Relaxed surfaces of SnZnS2Cl2 (P-3m1)

Miller indices refer to the conventional cell with roughly a = 3.6 Å, c = 11.6 Å. A slab's termination, or an adsorbate's site, needn't be the most stable one. Unless it was free, the lattice is the bulk crystal's, which may come from another functional.

A (0001) slab (2 Cl, 2 S, 1 Sn and 1 Zn atoms), relaxed in r2SCAN+rVV10 with the first 2 atoms held:
6
Lattice="3.6126 0 0 -1.8063 3.1286 0 0 0 23.0001" pbc="T T F"
Cl 0 2.086 9.804
S 1.806 1.043 12.899
Cl 1.806 1.043 7.14
Zn 0 0 8.472
Sn 0 0 14.379
S 0 2.086 15.86

A (0001) slab (4 Cl, 4 S, 2 Sn and 2 Zn atoms), relaxed in r2SCAN+rVV10 with the first 6 atoms held:
12
Lattice="3.6126 0 0 -1.8063 3.1286 0 0 0 34.8147" pbc="T T F"
S 1.806 1.043 12.899
Sn 0 0 14.379
S 0 2.086 15.86
Cl 1.806 1.043 18.955
Zn 0 0 20.287
Cl 0 2.086 21.619
Cl 1.806 1.043 7.14
Zn 0 0 8.472
Cl 0 2.086 9.804
S 1.806 1.043 24.714
Sn 0 0 26.194
S 0 2.086 27.675
